Relaxed structures: Cu(111) on Mo2N(001) (anti-anatase structure)

The metal film is strained to fit the substrate, and the learned potential PET-MAD placed it. DFT then relaxed the substrate's upper half and the film's two nearest planes, with the rest of the film rigid.

The substrate's slab alone (36 Mo and 18 N atoms), relaxed in r2SCAN+rVV10:
54
Lattice="4.2477 0 0 0 12.7432 0 0 0 29.7588" pbc="T T F"
N 4.247 2.123 5.5
N 4.247 6.371 5.5
N 4.247 10.618 5.5
Mo 0.012 0.001 5.77
Mo 0.012 4.249 5.77
Mo 0.012 8.496 5.77
Mo 2.123 2.125 5.861
Mo 2.123 6.373 5.861
Mo 2.123 10.621 5.861
Mo 2.127 4.246 7.546
Mo 2.127 8.494 7.546
Mo 2.127 12.741 7.546
Mo 4.241 2.123 7.66
Mo 4.241 6.371 7.66
Mo 4.241 10.619 7.66
N 4.247 -0.001 7.765
N 4.247 4.247 7.765
N 4.247 8.495 7.765
Mo 2.124 2.124 9.612
Mo 2.124 6.372 9.612
Mo 2.124 10.619 9.612
N 2.124 0 9.722
N 2.124 4.248 9.722
N 2.124 8.496 9.722
Mo 0 0 9.832
Mo 0 4.248 9.832
Mo 0 8.496 9.832
Mo 4.244 2.125 11.48
Mo 4.244 6.373 11.48
Mo 4.244 10.621 11.48
N 2.122 2.12 11.722
N 2.122 6.367 11.722
N 2.122 10.615 11.722
Mo 2.114 4.244 11.773
Mo 2.114 8.492 11.773
Mo 2.114 12.739 11.773
N 4.231 2.121 13.579
N 4.231 6.368 13.579
N 4.231 10.616 13.579
Mo 4.241 4.244 13.718
Mo 4.241 8.492 13.718
Mo 4.241 12.739 13.718
Mo 2.113 2.115 13.856
Mo 2.113 6.362 13.856
Mo 2.113 10.61 13.856
Mo 2.111 0.01 15.511
Mo 2.111 4.258 15.511
Mo 2.111 8.506 15.511
Mo 0.006 2.119 15.594
Mo 0.006 6.367 15.594
Mo 0.006 10.615 15.594
N 4.23 4.24 15.872
N 4.23 8.488 15.872
N 4.23 12.736 15.872

The strained film alone (40 Cu atoms), relaxed in r2SCAN+rVV10:
40
Lattice="4.2477 0 0 0 12.7432 0 0 0 29.7588" pbc="T T F"
Cu 4.178 0.601 18.206
Cu 2.055 1.875 18.206
Cu 4.178 3.149 18.206
Cu 2.055 4.424 18.206
Cu 4.178 5.698 18.206
Cu 2.055 6.972 18.206
Cu 4.178 8.247 18.206
Cu 2.055 9.521 18.206
Cu 4.178 10.795 18.206
Cu 2.055 12.07 18.206
Cu 1.392 0.6 20.258
Cu 3.516 1.874 20.258
Cu 1.392 3.148 20.258
Cu 3.516 4.423 20.258
Cu 1.392 5.697 20.258
Cu 3.516 6.971 20.258
Cu 1.392 8.246 20.258
Cu 3.516 9.52 20.258
Cu 1.392 10.794 20.258
Cu 3.516 12.069 20.258
Cu 2.849 0.601 22.32
Cu 0.725 1.876 22.32
Cu 2.849 3.15 22.32
Cu 0.725 4.424 22.32
Cu 2.849 5.699 22.32
Cu 0.725 6.973 22.32
Cu 2.849 8.247 22.32
Cu 0.725 9.522 22.32
Cu 2.849 10.796 22.32
Cu 0.725 12.07 22.32
Cu 0.017 0.601 24.376
Cu 2.141 1.876 24.376
Cu 0.017 3.15 24.376
Cu 2.141 4.424 24.376
Cu 0.017 5.699 24.376
Cu 2.141 6.973 24.376
Cu 0.017 8.247 24.376
Cu 2.141 9.522 24.376
Cu 0.017 10.796 24.376
Cu 2.141 12.07 24.376
